Relaxed surfaces of Rh3SnB (I4/mcm)

Miller indices refer to the conventional cell with roughly a = 5.7 Å, c = 8.5 Å. A slab's termination, or an adsorbate's site, needn't be the most stable one. Unless it was free, the lattice is the bulk crystal's, which may come from another functional.

A (001) slab (6 B, 18 Rh and 6 Sn atoms), relaxed in r2SCAN with the first 10 atoms held:
30
Lattice="5.7299 0 0 0 5.7299 0 0 0 24.9404" pbc="T T F"
B 0 0 11.41
Rh 1.759 1.106 11.41
Rh 4.624 1.759 11.41
B 2.865 2.865 11.41
Rh 1.106 3.971 11.41
Rh 3.971 4.624 11.41
Rh 0 0 13.53
Sn 2.865 0 13.53
Sn 0 2.865 13.53
Rh 2.865 2.865 13.53
B 0 0 6.981
B 2.865 2.865 6.981
Rh 1.427 1.438 7.412
Rh 4.292 1.427 7.412
Rh 1.438 4.303 7.412
Rh 4.303 4.292 7.412
Sn 2.865 0 9.192
Sn 0 2.865 9.192
Rh 0 0 9.382
Rh 2.865 2.865 9.382
Rh 3.963 1.098 15.633
Rh 1.098 1.767 15.633
Rh 4.632 3.963 15.633
Rh 1.767 4.632 15.633
B 0 0 15.686
B 2.865 2.865 15.686
Rh 0 0 17.681
Rh 2.865 2.865 17.681
Sn 2.865 0 17.792
Sn 0 2.865 17.792

A (110) slab (6 B, 18 Rh and 6 Sn atoms), relaxed in r2SCAN with the first 10 atoms held:
30
Lattice="5.8647 0 0 -0.2665 5.8587 0 0 0 24.9315" pbc="T T F"
Sn 2.932 0 11.222
Rh 0.319 0.334 11.222
Rh 2.48 2.595 11.222
Sn -0.133 2.929 11.222
Rh 4.199 4.394 12.785
B 0 0 13.248
Rh 4.332 1.465 13.248
B 2.799 2.929 13.248
Rh 1.266 4.394 13.248
Rh 1.4 1.465 13.71
Sn 5.721 2.939 7.238
Rh 3.086 3.23 7.214
Rh 5.311 5.558 7.214
Sn 2.676 5.849 7.238
Rh 1.4 1.465 8.736
B 2.825 2.957 9.145
B 5.572 5.831 9.145
Rh 4.332 1.465 9.245
Rh 1.266 4.394 9.245
Rh 4.199 4.394 9.696
Rh 3.055 3.197 15.249
Rh 5.343 5.591 15.249
Sn 5.716 2.944 15.355
Sn 2.682 5.844 15.355
Rh 1.4 1.465 16.882
Rh 4.332 1.465 17.118
Rh 1.266 4.394 17.118
Rh 4.199 4.394 17.415
B 0.053 0.055 17.47
B 2.746 2.874 17.47

A (100) slab (8 B, 24 Rh and 8 Sn atoms), relaxed in r2SCAN:
40
Lattice="5.7299 0 0 0 8.4803 0 0 0 25.1461" pbc="T T F"
Rh 1.706 0 7.334
Rh 4.023 4.24 7.334
B 5.715 0 8.175
Sn 2.865 2.12 8.228
B 0.015 4.24 8.175
Sn 2.865 6.36 8.228
Rh 0 2.12 8.538
Rh 0 6.36 8.538
Rh 3.988 0 9.347
Rh 1.742 4.24 9.347
Rh 1.146 0 10.033
Rh 4.584 4.24 10.033
B 2.877 0 11.128
Rh 2.865 2.12 11.08
B 2.852 4.24 11.128
Rh 2.865 6.36 11.08
Sn 0 2.12 11.183
Sn 0 6.36 11.183
Rh 4.618 0 12.253
Rh 1.112 4.24 12.253
Rh 1.753 0 12.893
Rh 3.977 4.24 12.893
B 0.013 0 14.018
Sn 2.865 2.12 13.964
B 5.717 4.24 14.018
Sn 2.865 6.36 13.964
Rh 0 2.12 14.066
Rh 0 6.36 14.066
Rh 4.011 0 15.113
Rh 1.719 4.24 15.113
Rh 1.123 0 15.799
Rh 4.607 4.24 15.799
Rh 2.865 2.12 16.608
Rh 2.865 6.36 16.608
Sn 0 2.12 16.918
Sn 0 6.36 16.918
B 2.85 0 16.971
B 2.88 4.24 16.971
Rh 4.571 0 17.812
Rh 1.159 4.24 17.812

A (101) slab (12 B, 36 Rh and 12 Sn atoms), relaxed in r2SCAN:
60
Lattice="5.7299 0 0 0 10.2347 0 0 0 28.5833" pbc="T T F"
B 5.675 0.005 7.429
Sn 2.835 2.109 8.245
Rh 3.873 9.977 8.193
Sn 5.648 6.744 8.27
Rh 1.41 4.525 8.366
Rh 0.106 1.704 8.508
Rh 2.887 6.868 8.523
Rh 4.15 4.407 8.566
Rh 0.983 9.165 8.672
B 0.003 3.596 9.423
B 2.867 8.658 9.418
Rh 4.623 8.061 10.467
Rh 1.659 2.87 10.58
Sn 2.875 5.25 10.704
Rh 2.793 0.133 10.791
Sn 5.671 0.233 10.755
Rh 0.049 5.319 10.776
Rh 4.535 2.657 10.938
Rh 1.75 7.663 10.993
B 2.884 1.893 11.905
B 0.005 7.058 11.906
Rh 3.966 6.403 12.818
Rh 1.141 1.296 12.896
Sn 0 3.67 13.075
Rh 2.845 3.677 13.116
Rh 0.007 8.808 13.082
Sn 2.891 8.805 13.08
Rh 4.004 0.984 13.374
Rh 1.104 6.069 13.398
B 0 0.305 14.292
B 2.865 5.423 14.292
Rh 4.626 4.776 15.185
Rh 1.726 9.861 15.209
Sn 2.839 2.041 15.503
Rh 5.723 2.038 15.501
Sn 0 7.175 15.508
Rh 2.885 7.168 15.468
Rh 4.589 9.549 15.688
Rh 1.764 4.442 15.765
B 5.725 3.788 16.678
B 2.846 8.953 16.678
Rh 3.98 3.182 17.591
Rh 1.195 8.188 17.645
Sn 0.058 0.378 17.829
Rh 2.936 0.478 17.793
Rh 5.681 5.526 17.807
Sn 2.855 5.596 17.879
Rh 4.07 7.975 18.003
Rh 1.107 2.784 18.116
B 2.863 2.188 19.165
B 5.727 7.25 19.161
Rh 4.747 1.681 19.911
Rh 1.58 6.439 20.017
Rh 2.843 3.978 20.06
Rh 5.624 9.141 20.075
Rh 4.32 6.32 20.217
Sn 0.082 4.101 20.314
Sn 2.895 8.736 20.338
Rh 1.857 0.869 20.39
B 0.054 0.605 21.154

A (001) slab (12 B, 36 Rh and 12 Sn atoms), relaxed in r2SCAN:
60
Lattice="5.7299 0 0 0 11.4599 0 0 0 27.0605" pbc="T T F"
Rh 2.874 8.919 7.314
Rh 0 11.171 7.334
Sn 2.852 0.083 7.487
Sn 5.718 8.545 7.475
B 2.854 2.986 8.926
B 5.716 5.6 8.912
B 5.726 0.089 9.231
B 2.86 8.511 9.201
Rh 1.467 1.488 9.426
Rh 4.225 1.461 9.419
Rh 1.361 7.133 9.383
Rh 4.335 7.113 9.395
Rh 1.423 4.301 9.529
Rh 4.294 4.284 9.534
Rh 1.453 10.049 9.536
Rh 4.313 10.017 9.533
Sn 5.707 2.867 11.297
Sn 2.847 5.735 11.261
Sn 0.004 8.547 11.33
Sn 2.862 0.045 11.366
Rh 0.003 0.018 11.5
Rh 2.844 2.781 11.491
Rh 5.721 5.815 11.461
Rh 2.879 8.583 11.473
Rh 3.923 4.684 13.447
B 2.865 2.865 13.53
Rh 1.044 3.911 13.498
B 0.006 5.732 13.493
Rh 1.826 6.776 13.504
B 2.865 8.595 13.53
Rh 1.055 9.642 13.506
Rh 1.807 1.046 13.613
Rh 4.686 1.819 13.562
Rh 4.675 7.548 13.555
Rh 3.904 10.413 13.557
B 5.724 11.457 13.568
Rh 2.886 2.949 15.569
Rh 5.727 5.712 15.561
Rh 2.851 8.606 15.588
Rh 0.009 11.375 15.6
Sn 2.868 5.685 15.695
Sn 5.726 8.643 15.73
Sn 0.023 2.863 15.763
Sn 2.883 11.454 15.799
Rh 1.436 1.446 17.527
Rh 4.307 1.429 17.532
Rh 4.276 7.141 17.524
Rh 1.417 7.173 17.527
Rh 4.263 4.242 17.634
Rh 1.505 4.269 17.642
Rh 1.395 10.077 17.665
Rh 4.369 10.057 17.677
B 0.004 5.641 17.829
B 2.87 8.679 17.859
B 0.014 0.129 18.149
B 2.876 2.744 18.135
Sn 2.878 5.647 19.574
Sn 0.012 8.645 19.586
Rh 0 6.019 19.726
Rh 2.856 8.271 19.747
